Relaxed structures from a DFT study of atomic C adsorbed on Ni/Si-terminated NiSi(111) precovered with 13.0 Si per nm²

They can include metastable forms and reference structures, such as a clean host or a free molecule. Learned potentials proposed many of the starting structures, and made any amorphous part.

A slab (CNi42Si63), relaxed in rev-vdW-DF2 with the first 51 atoms held:
106
Lattice="12.2077 0 0 -3.6401 9.4845 0 0 0 25" pbc="T T F"
Si 10.925 0.632 6
Si 5.643 3.794 6
Si 0.36 6.955 6
Ni 10.224 2.833 6.214
Ni 4.942 5.995 6.214
Ni -0.341 9.156 6.214
Si 5.426 0.475 6.349
Si 0.144 3.637 6.349
Si 7.069 6.798 6.349
Si 1.746 1.488 6.425
Si 8.671 4.65 6.425
Si 3.389 7.811 6.425
Ni 3.874 2.291 6.56
Ni -1.409 5.453 6.56
Ni 5.516 8.614 6.56
Si 8.455 1.331 6.774
Si 3.172 4.492 6.774
Si -2.11 7.654 6.774
Ni 6.365 2.25 7.511
Ni 1.083 5.412 7.511
Ni 8.008 8.573 7.511
Ni -0.119 1.743 7.78
Ni 6.806 4.905 7.78
Ni 1.523 8.066 7.78
Si 9.998 2.662 8.517
Si 4.716 5.824 8.517
Si -0.567 8.985 8.517
Ni 2.372 1.702 8.731
Ni 9.297 4.863 8.731
Ni 4.015 8.025 8.731
Si 6.102 0.357 8.942
Si 4.499 2.505 8.866
Si 0.82 3.518 8.942
Si -0.783 5.667 8.866
Si 7.745 6.68 8.942
Si 6.142 8.828 8.866
Ni 8.229 1.16 9.077
Ni 2.947 4.321 9.077
Ni -2.336 7.483 9.077
Si 0.603 0.2 9.291
Si 7.528 3.361 9.291
Si 2.246 6.522 9.291
Ni 10.721 1.119 10.028
Ni 5.438 4.28 10.028
Ni 0.156 7.441 10.028
Ni 4.236 0.612 10.296
Ni -1.046 3.773 10.296
Ni 5.879 6.934 10.296
Si 2.147 1.531 11.033
Si 9.072 4.692 11.033
Si 3.789 7.854 11.033
Ni 6.687 0.574 11.286
Si 8.837 1.356 11.343
Ni 1.406 3.742 11.267
Si 3.549 4.487 11.349
Ni 8.339 6.899 11.258
Si -1.734 7.664 11.352
Si 5.19 2.387 11.489
Si -0.113 5.55 11.49
Si 6.848 8.71 11.481
Ni 0.385 0.019 11.65
Ni 7.309 3.18 11.673
Ni 2.011 6.334 11.651
Si -0.296 2.233 11.78
Si 6.628 5.39 11.757
Si 1.327 8.545 11.794
Ni 9.807 3.114 12.509
Ni 4.496 6.259 12.496
Ni -0.802 9.418 12.516
Ni 4.96 8.936 12.744
Ni 3.31 2.581 12.788
Ni -1.998 5.78 12.789
Si 6.583 0.181 13.677
Si 1.305 3.425 13.665
Si 8.167 6.569 13.665
Si 9.505 1.189 13.872
Si 4.267 4.296 13.866
Ni 0.489 5.659 13.936
Si -1.116 7.503 13.93
Si 1.129 0.279 14.043
Ni -0.54 1.964 14.034
Ni 5.829 2.421 13.963
Ni 6.43 4.993 13.976
Si 2.729 6.532 13.978
Ni 1.063 8.212 14.031
Ni 7.468 8.839 13.955
Si 8.105 3.399 14.053
Si 5.631 7.305 14.181
Si 3.927 0.957 14.305
Si -1.404 4.206 14.325
Si 1.25 4.732 15.932
Si 2.66 8.308 15.874
Si 6.451 1.281 15.97
Si 0.66 2.383 15.976
Si 5.544 3.602 16.031
Si 3.619 5.084 16.044
Si 10.95 0.861 16.07
Si 8.766 1.816 16.116
Si 0.449 7.073 16.098
Si -1.856 8.037 16.149
Si 2.431 0.836 16.157
Si 9.31 4.101 16.211
Si 7.236 5.259 16.224
Si 7.913 8.029 16.162
Si 4.927 7.092 16.403
C 6.757 6.862 16.963

A slab (CNi42Si63), relaxed in rev-vdW-DF2 with the first 51 atoms held:
106
Lattice="12.2077 0 0 -3.6401 9.4845 0 0 0 25" pbc="T T F"
Si 10.925 0.632 6
Si 5.643 3.794 6
Si 0.36 6.955 6
Ni 10.224 2.833 6.214
Ni 4.942 5.995 6.214
Ni -0.341 9.156 6.214
Si 5.426 0.475 6.349
Si 0.144 3.637 6.349
Si 7.069 6.798 6.349
Si 1.746 1.488 6.425
Si 8.671 4.65 6.425
Si 3.389 7.811 6.425
Ni 3.874 2.291 6.56
Ni -1.409 5.453 6.56
Ni 5.516 8.614 6.56
Si 8.455 1.331 6.774
Si 3.172 4.492 6.774
Si -2.11 7.654 6.774
Ni 6.365 2.25 7.511
Ni 1.083 5.412 7.511
Ni 8.008 8.573 7.511
Ni -0.119 1.743 7.78
Ni 6.806 4.905 7.78
Ni 1.523 8.066 7.78
Si 9.998 2.662 8.517
Si 4.716 5.824 8.517
Si -0.567 8.985 8.517
Ni 2.372 1.702 8.731
Ni 9.297 4.863 8.731
Ni 4.015 8.025 8.731
Si 6.102 0.357 8.942
Si 4.499 2.505 8.866
Si 0.82 3.518 8.942
Si -0.783 5.667 8.866
Si 7.745 6.68 8.942
Si 6.142 8.828 8.866
Ni 8.229 1.16 9.077
Ni 2.947 4.321 9.077
Ni -2.336 7.483 9.077
Si 0.603 0.2 9.291
Si 7.528 3.361 9.291
Si 2.246 6.522 9.291
Ni 10.721 1.119 10.028
Ni 5.438 4.28 10.028
Ni 0.156 7.441 10.028
Ni 4.236 0.612 10.296
Ni -1.046 3.773 10.296
Ni 5.879 6.934 10.296
Si 2.147 1.531 11.033
Si 9.072 4.692 11.033
Si 3.789 7.854 11.033
Ni 6.691 0.572 11.28
Si 8.828 1.335 11.343
Ni 1.433 3.742 11.27
Ni 8.327 6.903 11.305
Si -1.724 7.652 11.349
Si 3.575 4.534 11.371
Si 5.173 2.383 11.489
Si -0.067 5.54 11.468
Si 6.799 8.721 11.461
Ni 0.386 0.007 11.614
Ni 7.29 3.161 11.616
Ni 2.036 6.339 11.675
Si -0.295 2.226 11.754
Si 6.588 5.378 11.817
Si 1.333 8.551 11.769
Ni 9.787 3.116 12.501
Ni -0.784 9.43 12.515
Ni 4.53 6.293 12.587
Ni 3.298 2.614 12.782
Ni -1.931 5.71 12.761
Ni 4.926 8.915 12.826
Si 8.265 6.428 13.617
Si 6.538 0.2 13.669
Si 1.263 3.37 13.657
Ni 7.595 8.767 13.688
Si 9.506 1.194 13.798
Ni 5.738 2.47 13.932
Si 7.994 3.381 13.943
Si 4.215 4.347 13.903
Si -1.087 7.484 13.861
Si 1.138 0.236 14.009
Ni -0.55 1.881 13.976
Ni 0.498 5.637 13.964
Si 2.711 6.586 14.02
Ni 1.057 8.242 14.003
Ni 6.393 5.079 14.114
Si 3.825 1.009 14.333
Si -1.416 4.131 14.349
Si 5.577 7.496 14.571
C 6.911 8.43 15.589
Si 6.423 1.431 15.908
Si 0.568 2.149 15.935
Si 1.075 4.515 15.935
Si 8.281 7.292 15.917
Si 10.717 0.743 15.996
Si 8.726 1.964 16.014
Si 2.093 8.615 16.026
Si 5.614 3.746 16.098
Si 3.43 4.787 16.114
Si 7.667 5.067 16.073
Si 0.306 6.942 16.051
Si 3.863 7.085 16.144
Si -1.765 8.162 16.073
Si 2.558 0.922 16.398
Si 9.748 4.041 16.541

A slab (CNi42Si63), relaxed in rev-vdW-DF2 with the first 51 atoms held:
106
Lattice="12.2077 0 0 -3.6401 9.4845 0 0 0 25" pbc="T T F"
Si 10.925 0.632 6
Si 5.643 3.794 6
Si 0.36 6.955 6
Ni 10.224 2.833 6.214
Ni 4.942 5.995 6.214
Ni -0.341 9.156 6.214
Si 5.426 0.475 6.349
Si 0.144 3.637 6.349
Si 7.069 6.798 6.349
Si 1.746 1.488 6.425
Si 8.671 4.65 6.425
Si 3.389 7.811 6.425
Ni 3.874 2.291 6.56
Ni -1.409 5.453 6.56
Ni 5.516 8.614 6.56
Si 8.455 1.331 6.774
Si 3.172 4.492 6.774
Si -2.11 7.654 6.774
Ni 6.365 2.25 7.511
Ni 1.083 5.412 7.511
Ni 8.008 8.573 7.511
Ni -0.119 1.743 7.78
Ni 6.806 4.905 7.78
Ni 1.523 8.066 7.78
Si 9.998 2.662 8.517
Si 4.716 5.824 8.517
Si -0.567 8.985 8.517
Ni 2.372 1.702 8.731
Ni 9.297 4.863 8.731
Ni 4.015 8.025 8.731
Si 6.102 0.357 8.942
Si 4.499 2.505 8.866
Si 0.82 3.518 8.942
Si -0.783 5.667 8.866
Si 7.745 6.68 8.942
Si 6.142 8.828 8.866
Ni 8.229 1.16 9.077
Ni 2.947 4.321 9.077
Ni -2.336 7.483 9.077
Si 0.603 0.2 9.291
Si 7.528 3.361 9.291
Si 2.246 6.522 9.291
Ni 10.721 1.119 10.028
Ni 5.438 4.28 10.028
Ni 0.156 7.441 10.028
Ni 4.236 0.612 10.296
Ni -1.046 3.773 10.296
Ni 5.879 6.934 10.296
Si 2.147 1.531 11.033
Si 9.072 4.692 11.033
Si 3.789 7.854 11.033
Ni 1.412 3.734 11.238
Ni 6.701 0.571 11.288
Ni 8.339 6.897 11.256
Si 8.845 1.353 11.367
Si 3.563 4.533 11.357
Si -0.135 5.554 11.44
Si -1.723 7.706 11.363
Si 5.197 2.397 11.469
Si 6.813 8.699 11.504
Ni 0.37 0.002 11.614
Ni 7.317 3.187 11.635
Ni 1.996 6.323 11.602
Si -0.297 2.234 11.797
Si 6.58 5.402 11.799
Si 1.316 8.551 11.811
Ni 9.802 3.128 12.526
Ni 4.423 6.28 12.618
Ni -0.777 9.479 12.563
Ni 3.313 2.636 12.734
Ni -2.027 5.807 12.771
Ni 4.939 8.937 12.818
Si 1.304 3.487 13.62
Si 8.142 6.603 13.643
Si 6.557 0.239 13.675
Ni 5.915 2.507 13.83
Ni 0.408 5.691 13.764
Si 1.048 0.278 13.925
Si 9.522 1.222 13.903
Si 2.568 6.502 13.939
Si -1.107 7.532 13.904
Ni 7.39 8.866 13.917
Si 8.074 3.497 14.025
Ni 6.311 5.112 14.03
Ni -0.491 1.997 14.089
Si 4.153 4.236 14.064
Ni 1.062 8.298 14.096
Si -1.377 4.237 14.315
Si 3.948 1.127 14.35
Si 5.434 7.371 14.44
Si 6.456 1.548 15.935
Si 7.519 5.525 15.946
Si 7.953 7.895 15.944
Si -1.968 8.516 15.928
Si 0.749 2.642 15.986
Si 5.765 3.84 16.032
C 3.897 3.961 16.009
Si 0.732 5.125 16
Si 2.384 8.687 15.986
Si 11.05 0.858 16.115
Si 8.818 1.836 16.104
Si 9.395 4.12 16.212
Si 3.068 5.601 16.233
Si 0.2 7.549 16.22
Si 3.13 2.24 16.387
Si 4.366 7.521 16.676

A slab (Ni42Si63), relaxed in rev-vdW-DF2 with the first 51 atoms held:
105
Lattice="12.2077 0 0 -3.6401 9.4845 0 0 0 25" pbc="T T F"
Si 10.925 0.632 6
Si 5.643 3.794 6
Si 0.36 6.955 6
Ni 10.224 2.833 6.214
Ni 4.942 5.995 6.214
Ni -0.341 9.156 6.214
Si 5.426 0.475 6.349
Si 0.144 3.637 6.349
Si 7.069 6.798 6.349
Si 1.746 1.488 6.425
Si 8.671 4.65 6.425
Si 3.389 7.811 6.425
Ni 3.874 2.291 6.56
Ni -1.409 5.453 6.56
Ni 5.516 8.614 6.56
Si 8.455 1.331 6.774
Si 3.172 4.492 6.774
Si -2.11 7.654 6.774
Ni 6.365 2.25 7.511
Ni 1.083 5.412 7.511
Ni 8.008 8.573 7.511
Ni -0.119 1.743 7.78
Ni 6.806 4.905 7.78
Ni 1.523 8.066 7.78
Si 9.998 2.662 8.517
Si 4.716 5.824 8.517
Si -0.567 8.985 8.517
Ni 2.372 1.702 8.731
Ni 9.297 4.863 8.731
Ni 4.015 8.025 8.731
Si 6.102 0.357 8.942
Si 4.499 2.505 8.866
Si 0.82 3.518 8.942
Si -0.783 5.667 8.866
Si 7.745 6.68 8.942
Si 6.142 8.828 8.866
Ni 8.229 1.16 9.077
Ni 2.947 4.321 9.077
Ni -2.336 7.483 9.077
Si 0.603 0.2 9.291
Si 7.528 3.361 9.291
Si 2.246 6.522 9.291
Ni 10.721 1.119 10.028
Ni 5.438 4.28 10.028
Ni 0.156 7.441 10.028
Ni 4.236 0.612 10.296
Ni -1.046 3.773 10.296
Ni 5.879 6.934 10.296
Si 2.147 1.531 11.033
Si 9.072 4.692 11.033
Si 3.789 7.854 11.033
Ni 6.692 0.58 11.277
Si 8.837 1.338 11.349
Ni 1.41 3.741 11.277
Si 3.555 4.5 11.349
Ni 8.335 6.902 11.277
Si -1.728 7.661 11.349
Si 5.19 2.388 11.483
Si -0.093 5.549 11.483
Si 6.832 8.711 11.483
Ni 0.384 0.009 11.661
Ni 7.309 3.171 11.662
Ni 2.026 6.333 11.661
Si -0.298 2.224 11.762
Si 6.627 5.385 11.762
Si 1.345 8.547 11.762
Ni 9.795 3.105 12.514
Ni 4.512 6.266 12.514
Ni -0.771 9.428 12.513
Ni 3.31 2.589 12.779
Ni -1.973 5.751 12.779
Ni 4.952 8.912 12.779
Si 6.576 0.214 13.667
Si 1.293 3.376 13.666
Si 8.219 6.538 13.667
Si 9.505 1.164 13.862
Si 4.223 4.325 13.862
Si -1.061 7.488 13.862
Ni -0.539 1.884 13.997
Ni 5.809 2.476 13.959
Ni 6.387 5.045 13.998
Ni 0.527 5.638 13.958
Ni 1.103 8.207 13.997
Ni 7.452 8.799 13.958
Si 1.165 0.244 14.053
Si 8.09 3.404 14.054
Si 2.807 6.568 14.054
Si 3.919 0.991 14.304
Si -1.363 4.154 14.305
Si 5.563 7.316 14.304
Si 6.428 1.433 15.941
Si 0.634 2.244 15.933
Si 1.145 4.595 15.938
Si 7.562 5.404 15.932
Si 8.069 7.757 15.94
Si 2.279 8.566 15.931
Si 10.936 0.67 16.057
Si 8.778 1.781 16.067
Si 5.655 3.831 16.058
Si 3.496 4.942 16.067
Si 0.372 6.993 16.056
Si -1.787 8.104 16.068
Si 2.532 0.874 16.26
Si 9.46 4.033 16.262
Si 4.176 7.196 16.259
